Relaxed surfaces of CoCuIn2Sn4 (C2/m)

Miller indices refer to the conventional cell with roughly a = 6.3 Å, b = 17.1 Å, c = 6.3 Å, beta = 90.0°. A slab's termination, or an adsorbate's site, needn't be the most stable one. Unless it was free, the lattice is the bulk crystal's, which may come from another functional.

A (010) slab (2 Co, 2 Cu, 4 In and 8 Sn atoms), relaxed in RPBE:
16
Lattice="6.46 0 0 0.0745 6.4756 0 0 0 20.1786" pbc="T T F"
Sn 2.027 1.172 7.223
Sn 5.311 2.022 7.211
Sn 1.223 4.454 7.211
Sn 4.507 5.304 7.223
Co 0 0 8.6
Cu 3.267 3.238 8.792
In 4.398 1.011 10.089
In 1.026 2.076 10.089
In 5.509 4.4 10.089
In 2.137 5.464 10.089
Cu 3.267 3.238 11.386
Co 0 0 11.579
Sn 2.027 1.172 12.956
Sn 5.311 2.022 12.968
Sn 1.223 4.454 12.968
Sn 4.507 5.304 12.956

A (010) slab with H added as an adsorbate (2 Co, 2 Cu, 1 H, 4 In and 8 Sn atoms), relaxed in RPBE with the first 10 atoms held:
17
Lattice="6.46 0 0 0.0745 6.4756 0 0 0 20.1786" pbc="T T F"
Sn 2.027 1.172 5.973
Sn 5.311 2.022 5.961
Sn 1.223 4.454 5.961
Sn 4.507 5.304 5.973
Co 0 0 7.35
Cu 3.267 3.238 7.542
In 4.398 1.011 8.839
In 1.026 2.076 8.839
In 5.509 4.4 8.839
In 2.137 5.464 8.839
Cu 3.272 3.175 10.228
Co 6.416 0.001 10.373
Sn 1.994 1.073 11.685
Sn 1.148 4.397 11.686
Sn 4.498 5.27 11.68
Sn 5.372 2.065 11.787
H 4.935 1.695 13.47

A (010) slab with H added as an adsorbate (2 Co, 2 Cu, 1 H, 4 In and 8 Sn atoms), relaxed in RPBE with the first 10 atoms held:
17
Lattice="6.46 0 0 0.0745 6.4756 0 0 0 20.1786" pbc="T T F"
Sn 2.027 1.172 5.973
Sn 5.311 2.022 5.961
Sn 1.223 4.454 5.961
Sn 4.507 5.304 5.973
Co 0 0 7.35
Cu 3.267 3.238 7.542
In 4.398 1.011 8.839
In 1.026 2.076 8.839
In 5.509 4.4 8.839
In 2.137 5.464 8.839
Cu 3.267 3.238 10.052
Co 6.533 6.475 10.569
Sn 2.173 1.183 11.648
Sn 5.3 2.168 11.667
Sn 1.232 4.305 11.668
Sn 4.359 5.29 11.651
H 0.074 6.472 12.078

A (010) slab with CO added as an adsorbate (1 C, 2 Co, 2 Cu, 4 In, 1 O and 8 Sn atoms), relaxed in RPBE with the first 10 atoms held:
18
Lattice="6.46 0 0 0.0745 6.4756 0 0 0 20.1786" pbc="T T F"
Sn 2.027 1.172 5.973
Sn 5.311 2.022 5.961
Sn 1.223 4.454 5.961
Sn 4.507 5.304 5.973
Co 0 0 7.35
Cu 3.267 3.238 7.542
In 4.398 1.011 8.839
In 1.026 2.076 8.839
In 5.509 4.4 8.839
In 2.137 5.464 8.839
Cu 3.267 3.238 10.141
Co 0 0 10.343
Sn 1.995 1.207 11.727
Sn 5.275 1.994 11.735
Sn 1.258 4.484 11.737
Sn 4.536 5.27 11.724
C 5.372 0.434 16.039
O 4.617 0.843 16.79

A (010) slab with CO added as an adsorbate (1 C, 2 Co, 2 Cu, 4 In, 1 O and 8 Sn atoms), relaxed in RPBE with the first 10 atoms held:
18
Lattice="6.46 0 0 0.0745 6.4756 0 0 0 20.1786" pbc="T T F"
Sn 2.027 1.172 5.973
Sn 5.311 2.022 5.961
Sn 1.223 4.454 5.961
Sn 4.507 5.304 5.973
Co 0 0 7.35
Cu 3.267 3.238 7.542
In 4.398 1.011 8.839
In 1.026 2.076 8.839
In 5.509 4.4 8.839
In 2.137 5.464 8.839
Cu 3.267 3.238 10.1
Sn 1.526 1.948 12.046
Sn 5.008 4.527 12.046
Sn 4.526 1.535 12.054
Sn 2.008 4.941 12.054
Co 0 0 12.607
C 0 0 14.346
O 0 0 15.512
